Relaxed structures: Ni2Ga with In on 4 of 8 Ga sites

The cell and atoms relaxed within their starting symmetry. The learned potential PET-MAD chose the sites of any additives.

The crystal (Ga2In2Ni8), relaxed in r2SCAN:
{"group": "C2/m", "cell": {"a": 11.596, "b": 3.831, "c": 7.714, "beta": 119.7}, "sites": [["Ga", "4i", 0.1545, 0.5, 0.9992], ["In", "4i", 0.1509, 0, 0.496], ["Ni", "2a", 0, 0, 0], ["Ni", "2d", 0, 0.5, 0.5], ["Ni", "4i", 0.0779, 0.5, 0.237], ["Ni", "4i", 0.0978, 0, 0.7837], ["Ni", "4i", 0.2459, 0, 0.2257]]}
